Relaxed structures: Pm-3m BaSnO3(100) on I4/mmm Ba2SnO4(001)

5 cells of BaSnO3(100) on 5 of Ba2SnO4(001), with [01-2] along [2-10]; the film is strained by +0.5% and +0.5% in the plane and −0.1% along its normal. The learned potential PET-MAD placed the film on the substrate, for up to three pairs of terminations. DFT then relaxed up to 6 Å on each side of the interface, with the rest of the substrate held and the rest of the film rigid, and the same atoms of each slab alone.

The interface (55 Ba, 135 O and 40 Sn atoms), relaxed in r2SCAN+rVV10:
230
Lattice="4.1438 8.2876 0 -8.2876 4.1438 0 0 0 51.84" pbc="T T F"
O -0.004 0.004 6.646
O -4.148 4.147 6.646
O -0.004 4.147 6.646
O -4.148 8.291 6.646
O -0.004 8.291 6.646
Ba -2.071 2.072 6.744
Ba -6.215 6.216 6.744
Ba -2.071 6.216 6.744
Ba 2.072 6.216 6.744
Ba -2.071 10.36 6.744
Sn -0.004 0.001 8.686
O -4.146 2.074 8.689
O -0.002 2.074 8.689
O -6.219 4.144 8.688
Sn -4.148 4.145 8.686
O -2.075 4.144 8.688
Sn -0.004 4.145 8.686
O 2.069 4.144 8.688
O -4.146 6.217 8.689
O -0.002 6.217 8.689
Sn -4.148 8.289 8.686
O -2.075 8.288 8.688
Sn -0.004 8.289 8.686
O 2.069 8.288 8.688
O -4.146 10.361 8.689
Ba -2.076 2.071 10.631
Ba -6.22 6.215 10.631
Ba -2.076 6.215 10.631
Ba 2.068 6.215 10.631
Ba -2.076 10.359 10.631
O -0.001 0.005 10.755
O -4.145 4.149 10.755
O -0.001 4.149 10.755
O -4.145 8.292 10.755
O -0.001 8.292 10.755
O -2.072 2.072 13.251
O -6.216 6.216 13.251
O -2.072 6.216 13.251
O 2.072 6.216 13.251
O -2.072 10.359 13.251
Ba 0 0 13.376
Ba -4.144 4.144 13.376
Ba 0 4.144 13.376
Ba -4.144 8.288 13.376
Ba 0 8.288 13.376
O -4.144 2.072 15.322
Sn -2.072 2.072 15.322
O 0 2.072 15.322
O -6.216 4.144 15.322
O -2.072 4.144 15.322
O 2.072 4.144 15.322
Sn -6.216 6.216 15.322
O -4.144 6.216 15.322
Sn -2.072 6.216 15.322
O 0 6.216 15.322
Sn 2.072 6.216 15.322
O -2.072 8.288 15.322
O 2.072 8.288 15.322
O -4.144 10.359 15.322
Sn -2.072 10.359 15.322
Ba 0 0 17.268
Ba -4.144 4.144 17.268
Ba 0 4.144 17.268
Ba -4.144 8.288 17.268
Ba 0 8.288 17.268
O -2.072 2.072 17.393
O -6.216 6.216 17.393
O -2.072 6.216 17.393
O 2.072 6.216 17.393
O -2.072 10.359 17.393
O -4.14 4.15 19.923
O 0.02 4.257 19.868
O -4.011 8.255 19.895
O -0.124 8.324 19.903
O -4.157 12.325 19.869
Ba -2.103 2.096 20.024
Ba -6.183 6.193 20.022
Ba -2.065 6.204 20.019
Ba 2.072 6.221 20.006
Ba -2.072 10.376 20.02
O 0.002 2.075 21.712
Sn -0.002 0.047 21.921
O -6.195 4.14 21.885
Sn 0.011 4.101 21.919
O -2.085 4.156 21.888
O -6.175 8.289 21.872
Sn -4.15 8.277 21.938
O 2.038 8.292 21.872
Sn -4.142 4.148 22.001
O -0.03 6.275 21.986
Sn 0.013 8.306 21.95
O -4.107 10.305 21.982
O -4.108 6.274 22.09
O -0.028 10.312 22.084
O -2.07 8.29 22.274
Ba 2.071 6.223 23.848
O -0.032 4.076 23.893
O -8.244 4.211 23.893
Ba -1.868 6.169 23.93
Ba -2.271 10.399 23.939
O -4.141 4.151 24.011
Ba -2.168 2.186 24.119
Ba -6.117 6.119 24.129
O 0.341 8.151 24.403
O -4.491 8.457 24.423
O 2.065 6.246 26.523
Sn 0.692 7.945 26.46
Sn -4.846 8.683 26.469
O -1.654 0.914 26.59
O -1.373 3.674 26.642
O -6.926 4.678 26.646
O -0.929 6.587 26.576
O -6.64 7.434 26.597
O -3.225 10.046 26.584
O -0.426 9.682 26.739
Sn -0.005 2.106 26.785
O -3.728 6.954 26.77
Sn -5.774 3.013 26.914
Sn -2.524 5.337 26.919
O -4.15 4.176 27.095
Ba 0.51 5.059 28.589
Ba 3.625 7.437 28.587
O 0.785 7.883 28.61
O -4.943 8.759 28.613
Ba -2.076 8.32 28.7
O -0.008 2.104 28.768
Ba -2.89 2.428 28.768
Ba -5.411 5.919 28.772
O -2.32 5.431 28.854
O -1.823 11.199 28.851
O 2.067 6.248 30.718
O -1.668 0.833 30.767
Sn -0.006 2.104 30.819
Sn -5.825 2.945 30.84
O 1.657 3.373 30.768
O -4.15 4.176 30.789
Sn -2.472 5.405 30.841
O -0.822 6.67 30.839
O -3.732 7.078 30.774
Sn 0.814 7.895 30.769
Sn -4.968 8.743 30.769
O -0.42 9.561 30.776
O -3.332 9.969 30.838
O -1.252 3.731 30.856
O -7.047 4.619 30.851
O -0.005 2.104 32.855
Ba -2.906 2.519 32.855
O -5.806 2.933 32.855
Ba 0.409 5.005 32.855
O -2.491 5.419 32.855
Ba -5.392 5.834 32.855
Ba 3.724 7.491 32.855
O 0.824 7.906 32.855
Ba -2.077 8.32 32.855
O -4.978 8.734 32.855
O -1.663 0.861 34.915
Sn -0.005 2.104 34.915
Sn -5.806 2.933 34.915
O 1.653 3.347 34.915
O -1.248 3.762 34.915
O -4.149 4.176 34.915
O -7.05 4.591 34.915
Sn -2.491 5.419 34.915
O 2.067 6.248 34.915
O -0.834 6.662 34.915
O -3.734 7.077 34.915
Sn 0.824 7.906 34.915
Sn -4.978 8.734 34.915
O -0.419 9.563 34.915
O -3.32 9.978 34.915
O -0.005 2.104 36.975
Ba -2.906 2.519 36.975
O -5.806 2.933 36.975
Ba 0.409 5.005 36.975
O -2.491 5.419 36.975
Ba -5.392 5.834 36.975
Ba 3.724 7.491 36.975
O 0.824 7.906 36.975
Ba -2.077 8.32 36.975
O -4.978 8.734 36.975
O -1.663 0.861 39.035
Sn -0.005 2.104 39.035
Sn -5.806 2.933 39.035
O 1.653 3.347 39.035
O -1.248 3.762 39.035
O -4.149 4.176 39.035
O -7.05 4.591 39.035
Sn -2.491 5.419 39.035
O 2.067 6.248 39.035
O -0.834 6.662 39.035
O -3.734 7.077 39.035
Sn 0.824 7.906 39.035
Sn -4.978 8.734 39.035
O -0.419 9.563 39.035
O -3.32 9.978 39.035
O -0.006 2.103 41.093
Ba -2.907 2.516 41.062
O -5.807 2.931 41.093
Ba 0.408 5.002 41.062
O -2.492 5.418 41.093
Ba -5.393 5.831 41.062
Ba 3.723 7.488 41.062
O 0.823 7.904 41.093
Ba -2.078 8.317 41.062
O -4.978 8.733 41.093
O -1.662 0.859 43.135
O 1.653 3.346 43.135
O -1.248 3.759 43.135
O -4.148 4.174 43.135
O -7.049 4.588 43.135
O 2.067 6.245 43.135
O -0.833 6.661 43.135
O -3.734 7.074 43.135
O -0.419 9.56 43.135
O -3.32 9.976 43.135
Sn -0.005 2.101 43.158
Sn -5.807 2.93 43.158
Sn -2.491 5.416 43.158
Sn 0.824 7.902 43.158
Sn -4.978 8.731 43.158
Ba -2.903 2.517 45.058
Ba 0.412 5.004 45.058
Ba -5.389 5.832 45.058
Ba 3.727 7.49 45.058
Ba -2.074 8.319 45.058
O -0.005 2.099 45.192
O -5.806 2.928 45.192
O -2.491 5.414 45.192
O 0.824 7.901 45.192
O -4.978 8.729 45.192

The strained slab of Pm-3m BaSnO3(100) alone (25 Ba, 75 O and 25 Sn atoms), relaxed in r2SCAN+rVV10:
125
Lattice="4.1438 8.2876 0 -8.2876 4.1438 0 0 0 32" pbc="T T F"
O -1.662 0.864 6.773
Sn -0.005 2.107 6.783
Sn -5.806 2.936 6.783
O 1.653 3.35 6.773
O -1.248 3.765 6.773
O -4.148 4.179 6.773
O -7.049 4.594 6.773
Sn -2.491 5.422 6.783
O 2.067 6.251 6.773
O -0.833 6.665 6.773
O -3.734 7.08 6.773
Sn 0.824 7.909 6.783
Sn -4.977 8.737 6.783
O -0.419 9.566 6.773
O -3.32 9.98 6.773
O -0.005 2.108 8.797
Ba -2.905 2.522 8.753
O -5.806 2.936 8.797
Ba 0.41 5.009 8.753
O -2.491 5.423 8.797
Ba -5.391 5.837 8.753
Ba 3.725 7.495 8.753
O 0.824 7.909 8.797
Ba -2.077 8.324 8.753
O -4.978 8.738 8.797
O -1.663 0.865 10.847
O 1.653 3.351 10.847
O -1.248 3.766 10.847
O -4.149 4.18 10.847
O -7.049 4.595 10.847
O 2.067 6.252 10.847
O -0.834 6.666 10.847
O -3.734 7.081 10.847
O -0.419 9.567 10.847
O -3.32 9.981 10.847
Sn -0.005 2.108 10.855
Sn -5.806 2.937 10.855
Sn -2.491 5.423 10.855
Sn 0.824 7.91 10.855
Sn -4.977 8.739 10.855
O -0.005 2.109 12.902
Ba -2.906 2.524 12.902
O -5.806 2.938 12.902
Ba 0.409 5.01 12.902
O -2.491 5.424 12.902
Ba -5.392 5.839 12.902
Ba 3.724 7.496 12.902
O 0.824 7.911 12.902
Ba -2.077 8.325 12.902
O -4.978 8.739 12.902
O -1.663 0.866 14.962
Sn -0.005 2.109 14.962
Sn -5.806 2.938 14.962
O 1.652 3.353 14.962
O -1.248 3.767 14.962
O -4.149 4.181 14.962
O -7.05 4.596 14.962
Sn -2.491 5.424 14.962
O 2.067 6.253 14.962
O -0.834 6.668 14.962
O -3.735 7.082 14.962
Sn 0.824 7.911 14.962
Sn -4.978 8.739 14.962
O -0.419 9.568 14.962
O -3.32 9.983 14.962
O -0.005 2.109 17.022
Ba -2.906 2.524 17.022
O -5.806 2.938 17.022
Ba 0.409 5.01 17.022
O -2.491 5.424 17.022
Ba -5.392 5.839 17.022
Ba 3.724 7.496 17.022
O 0.824 7.911 17.022
Ba -2.077 8.325 17.022
O -4.978 8.739 17.022
O -1.663 0.866 19.082
Sn -0.005 2.109 19.082
Sn -5.806 2.938 19.082
O 1.652 3.353 19.082
O -1.248 3.767 19.082
O -4.149 4.181 19.082
O -7.05 4.596 19.082
Sn -2.491 5.424 19.082
O 2.067 6.253 19.082
O -0.834 6.668 19.082
O -3.735 7.082 19.082
Sn 0.824 7.911 19.082
Sn -4.978 8.739 19.082
O -0.419 9.568 19.082
O -3.32 9.983 19.082
O -0.006 2.108 21.14
Ba -2.907 2.521 21.109
O -5.807 2.936 21.14
Ba 0.408 5.007 21.109
O -2.492 5.423 21.14
Ba -5.393 5.836 21.109
Ba 3.723 7.493 21.109
O 0.823 7.909 21.14
Ba -2.078 8.322 21.109
O -4.979 8.738 21.14
O -1.662 0.864 23.182
Sn -0.005 2.106 23.205
Sn -5.807 2.935 23.205
O 1.653 3.351 23.182
O -1.248 3.764 23.182
O -4.149 4.179 23.182
O -7.05 4.593 23.182
Sn -2.492 5.421 23.205
O 2.067 6.25 23.182
O -0.833 6.666 23.182
O -3.735 7.079 23.182
Sn 0.823 7.908 23.205
Sn -4.978 8.736 23.205
O -0.419 9.566 23.182
O -3.32 9.981 23.182
Ba -2.903 2.522 25.106
Ba 0.412 5.009 25.106
Ba -5.389 5.837 25.106
Ba 3.727 7.495 25.106
Ba -2.074 8.324 25.106
O -0.005 2.104 25.239
O -5.806 2.933 25.239
O -2.491 5.42 25.239
O 0.824 7.906 25.239
O -4.978 8.735 25.239

The interface (55 Ba, 135 O and 40 Sn atoms), relaxed in r2SCAN+rVV10:
230
Lattice="4.1438 8.2876 0 -8.2876 4.1438 0 0 0 51.84" pbc="T T F"
O -0.004 0.004 6.617
O -4.148 4.147 6.617
O -0.004 4.147 6.617
O -4.148 8.291 6.617
O -0.004 8.291 6.617
Ba -2.071 2.072 6.714
Ba -6.215 6.216 6.714
Ba -2.071 6.216 6.714
Ba 2.072 6.216 6.714
Ba -2.071 10.36 6.714
Sn -0.004 0.001 8.656
O -4.146 2.074 8.659
O -0.002 2.074 8.659
O -6.219 4.144 8.658
Sn -4.148 4.145 8.656
O -2.075 4.144 8.658
Sn -0.004 4.145 8.656
O 2.069 4.144 8.658
O -4.146 6.217 8.659
O -0.002 6.217 8.659
Sn -4.148 8.289 8.656
O -2.075 8.288 8.658
Sn -0.004 8.289 8.656
O 2.069 8.288 8.658
O -4.146 10.361 8.659
Ba -2.076 2.071 10.601
Ba -6.22 6.215 10.601
Ba -2.076 6.215 10.601
Ba 2.068 6.215 10.601
Ba -2.076 10.359 10.601
O -0.001 0.005 10.725
O -4.145 4.149 10.725
O -0.001 4.149 10.725
O -4.145 8.292 10.725
O -0.001 8.292 10.725
O -2.072 2.072 13.221
O -6.216 6.216 13.221
O -2.072 6.216 13.221
O 2.072 6.216 13.221
O -2.072 10.359 13.221
Ba 0 0 13.346
Ba -4.144 4.144 13.346
Ba 0 4.144 13.346
Ba -4.144 8.288 13.346
Ba 0 8.288 13.346
O -4.144 2.072 15.292
Sn -2.072 2.072 15.292
O 0 2.072 15.292
O -6.216 4.144 15.292
O -2.072 4.144 15.292
O 2.072 4.144 15.292
Sn -6.216 6.216 15.292
O -4.144 6.216 15.292
Sn -2.072 6.216 15.292
O 0 6.216 15.292
Sn 2.072 6.216 15.292
O -2.072 8.288 15.292
O 2.072 8.288 15.292
O -4.144 10.359 15.292
Sn -2.072 10.359 15.292
Ba 0 0 17.238
Ba -4.144 4.144 17.238
Ba 0 4.144 17.238
Ba -4.144 8.288 17.238
Ba 0 8.288 17.238
O -2.072 2.072 17.363
O -6.216 6.216 17.363
O -2.072 6.216 17.363
O 2.072 6.216 17.363
O -2.072 10.359 17.363
O -4.141 4.142 19.885
O -0.021 4.119 19.858
O -8.268 4.16 19.863
O -4.113 8.274 19.858
O -0.013 8.313 19.864
Ba -2.065 2.071 19.983
Ba -6.221 6.216 19.983
Ba -2.066 6.221 19.986
Ba 2.074 6.218 19.978
Ba -2.068 10.352 19.98
O 0.004 2.069 21.917
Sn -4.134 4.149 21.939
Sn 0.037 4.157 21.933
O -0.004 6.198 21.863
Sn 0.012 8.249 21.939
O -6.192 8.278 21.856
Sn -4.153 8.317 21.928
O -2.071 8.293 21.919
O 2.057 8.303 21.895
Sn 4.113 8.28 21.935
O -4.124 10.381 21.892
O -4.128 2.069 21.991
O -6.213 4.13 21.989
O -2.064 4.151 21.985
O -4.15 6.218 21.982
Ba -2.004 2.229 23.846
Ba -1.911 10.3 23.825
Ba -6.303 6.044 23.859
Ba 2.102 6.206 23.939
Ba -2.246 6.315 23.881
O -0.116 0.066 23.985
O -4.129 4.145 24.029
O 0.148 4.088 23.965
O -0.07 8.147 23.981
O -4.099 8.404 23.97
O -6.822 4.704 26.739
O 2.227 6.24 26.71
O -3.424 7.008 26.739
O -1.159 3.626 26.753
Ba -3.999 4.155 26.795
O -0.35 9.633 26.753
Ba -1.334 0.777 26.888
Ba 1.707 3.429 26.918
Ba -0.584 6.811 26.879
Ba -3.234 9.849 26.932
O 0.17 2.099 28.827
O -5.664 2.937 28.848
Sn -1.115 3.744 28.776
Sn -6.845 4.603 28.778
O 0.574 5 28.762
O -5.214 5.859 28.837
Sn 2.23 6.247 28.784
Sn -3.543 7.035 28.773
O 0.996 7.908 28.764
O -1.907 8.323 28.824
O -4.81 8.723 28.76
Sn -0.256 9.594 28.781
O -4.386 11.625 28.761
O -2.744 2.492 28.879
O -2.295 5.41 28.863
O -6.893 4.59 30.849
O 2.24 6.243 30.837
O -3.564 7.092 30.848
Ba -1.49 0.868 30.872
O -1.053 3.757 30.851
Ba -3.975 4.173 30.871
Ba -0.671 6.659 30.87
Ba -6.465 7.481 30.873
O -0.257 9.54 30.851
Ba -3.14 9.972 30.875
O 0.167 2.101 32.901
O -2.734 2.515 32.901
O -5.635 2.93 32.901
Sn -1.076 3.759 32.901
Sn -6.878 4.587 32.901
O 0.581 5.002 32.901
O -2.32 5.416 32.901
O -5.22 5.83 32.901
Sn 2.239 6.245 32.901
Sn -3.563 7.074 32.901
O 0.996 7.902 32.901
O -1.905 8.317 32.901
O -4.806 8.731 32.901
Sn -0.248 9.56 32.901
O -4.391 11.632 32.901
Ba -1.491 0.858 34.961
O -1.076 3.759 34.961
Ba -3.977 4.173 34.961
O -6.878 4.587 34.961
O 2.239 6.245 34.961
Ba -0.662 6.659 34.961
O -3.563 7.074 34.961
Ba -6.463 7.488 34.961
O -0.248 9.56 34.961
Ba -3.148 9.974 34.961
O 0.167 2.101 37.021
O -2.734 2.515 37.021
O -5.635 2.93 37.021
Sn -1.076 3.759 37.021
Sn -6.878 4.587 37.021
O 0.581 5.002 37.021
O -2.32 5.416 37.021
O -5.22 5.83 37.021
Sn 2.239 6.245 37.021
Sn -3.563 7.074 37.021
O 0.996 7.902 37.021
O -1.905 8.317 37.021
O -4.806 8.731 37.021
Sn -0.248 9.56 37.021
O -4.391 11.632 37.021
Ba -1.491 0.858 39.081
O -1.076 3.759 39.081
Ba -3.977 4.173 39.081
O -6.878 4.587 39.081
O 2.239 6.245 39.081
Ba -0.662 6.659 39.081
O -3.563 7.074 39.081
Ba -6.463 7.488 39.081
O -0.248 9.56 39.081
Ba -3.148 9.974 39.081
O 0.167 2.1 41.134
O -2.733 2.514 41.134
O -5.635 2.929 41.134
Sn -1.075 3.757 41.13
Sn -6.877 4.586 41.13
O 0.583 5 41.134
O -2.32 5.415 41.134
O -5.219 5.829 41.134
Sn 2.24 6.243 41.13
Sn -3.562 7.072 41.13
O 0.995 7.901 41.134
O -1.904 8.315 41.134
O -4.806 8.73 41.134
Sn -0.247 9.558 41.13
O -4.39 11.63 41.134
Ba -1.491 0.855 43.239
O -1.076 3.755 43.185
Ba -3.977 4.17 43.239
O -6.877 4.584 43.185
O 2.239 6.241 43.185
Ba -0.662 6.656 43.239
O -3.562 7.07 43.185
Ba -6.463 7.485 43.239
O -0.247 9.556 43.185
Ba -3.148 9.971 43.239
O 0.167 2.096 45.218
O -2.732 2.51 45.218
O -5.634 2.925 45.218
Sn -1.075 3.755 45.206
Sn -6.876 4.584 45.206
O 0.584 4.996 45.218
O -2.319 5.411 45.218
O -5.218 5.825 45.218
Sn 2.24 6.241 45.206
Sn -3.561 7.07 45.206
O 0.996 7.898 45.218
O -1.903 8.311 45.218
O -4.806 8.726 45.218
Sn -0.246 9.556 45.206
O -4.389 11.626 45.218

The strained slab of Pm-3m BaSnO3(100) alone (25 Ba, 75 O and 25 Sn atoms), relaxed in r2SCAN+rVV10:
125
Lattice="4.1438 8.2876 0 -8.2876 4.1438 0 0 0 32" pbc="T T F"
O -1.073 3.76 6.765
O -6.874 4.588 6.765
O 2.242 6.246 6.765
O -3.559 7.075 6.765
O -0.244 9.561 6.765
Ba -1.487 0.86 6.905
Ba -3.973 4.175 6.905
Ba -0.658 6.661 6.905
Ba -6.46 7.49 6.905
Ba -3.144 9.976 6.905
O 0.17 2.103 8.826
O -2.73 2.517 8.826
O -5.631 2.932 8.826
Sn -1.073 3.76 8.795
Sn -6.874 4.589 8.795
O 0.585 5.003 8.826
O -2.316 5.418 8.826
O -5.216 5.832 8.826
Sn 2.242 6.247 8.795
Sn -3.559 7.075 8.795
O 0.999 7.904 8.826
O -1.901 8.318 8.826
O -4.802 8.733 8.826
Sn -0.244 9.562 8.795
O -4.388 11.633 8.826
Ba -1.487 0.861 10.89
O -1.073 3.761 10.868
Ba -3.973 4.176 10.89
O -6.874 4.59 10.868
O 2.242 6.247 10.868
Ba -0.658 6.662 10.89
O -3.559 7.076 10.868
Ba -6.46 7.491 10.89
O -0.244 9.562 10.868
Ba -3.144 9.977 10.89
O 0.171 2.104 12.92
O -2.73 2.519 12.92
O -5.631 2.933 12.92
Sn -1.073 3.762 12.92
Sn -6.874 4.591 12.92
O 0.585 5.005 12.92
O -2.316 5.419 12.92
O -5.216 5.834 12.92
Sn 2.242 6.248 12.92
Sn -3.559 7.077 12.92
O 0.999 7.906 12.92
O -1.901 8.32 12.92
O -4.802 8.734 12.92
Sn -0.244 9.563 12.92
O -4.388 11.635 12.92
Ba -1.487 0.861 14.98
O -1.073 3.762 14.98
Ba -3.973 4.176 14.98
O -6.874 4.591 14.98
O 2.242 6.248 14.98
Ba -0.658 6.662 14.98
O -3.559 7.077 14.98
Ba -6.46 7.491 14.98
O -0.244 9.563 14.98
Ba -3.145 9.977 14.98
O 0.171 2.104 17.04
O -2.73 2.519 17.04
O -5.631 2.933 17.04
Sn -1.073 3.762 17.04
Sn -6.874 4.591 17.04
O 0.585 5.005 17.04
O -2.316 5.419 17.04
O -5.216 5.834 17.04
Sn 2.242 6.248 17.04
Sn -3.559 7.077 17.04
O 0.999 7.906 17.04
O -1.901 8.32 17.04
O -4.802 8.734 17.04
Sn -0.244 9.563 17.04
O -4.388 11.635 17.04
Ba -1.487 0.861 19.1
O -1.073 3.762 19.1
Ba -3.973 4.176 19.1
O -6.874 4.591 19.1
O 2.242 6.248 19.1
Ba -0.658 6.662 19.1
O -3.559 7.077 19.1
Ba -6.46 7.491 19.1
O -0.244 9.563 19.1
Ba -3.145 9.977 19.1
Sn -1.072 3.76 21.149
Sn -6.873 4.589 21.149
Sn 2.243 6.247 21.149
Sn -3.558 7.075 21.149
Sn -0.243 9.562 21.149
O 0.17 2.103 21.153
O -2.729 2.517 21.154
O -5.631 2.932 21.153
O 0.586 5.003 21.154
O -2.316 5.418 21.153
O -5.215 5.832 21.154
O 0.999 7.904 21.153
O -1.9 8.318 21.154
O -4.802 8.733 21.153
O -4.386 11.633 21.154
O -1.072 3.758 23.204
O -6.873 4.587 23.204
O 2.243 6.244 23.204
O -3.558 7.073 23.204
O -0.243 9.559 23.204
Ba -1.487 0.858 23.259
Ba -3.973 4.173 23.259
Ba -0.658 6.659 23.259
Ba -6.459 7.488 23.259
Ba -3.144 9.974 23.259
O 0.171 2.1 25.237
O -2.728 2.513 25.237
O -5.631 2.928 25.237
Sn -1.071 3.758 25.225
Sn -6.873 4.587 25.225
O 0.587 4.999 25.237
O -2.316 5.415 25.237
O -5.214 5.828 25.237
Sn 2.244 6.244 25.225
Sn -3.558 7.073 25.225
O 0.999 7.901 25.237
O -1.899 8.314 25.237
O -4.802 8.73 25.237
Sn -0.243 9.559 25.225
O -4.385 11.629 25.237
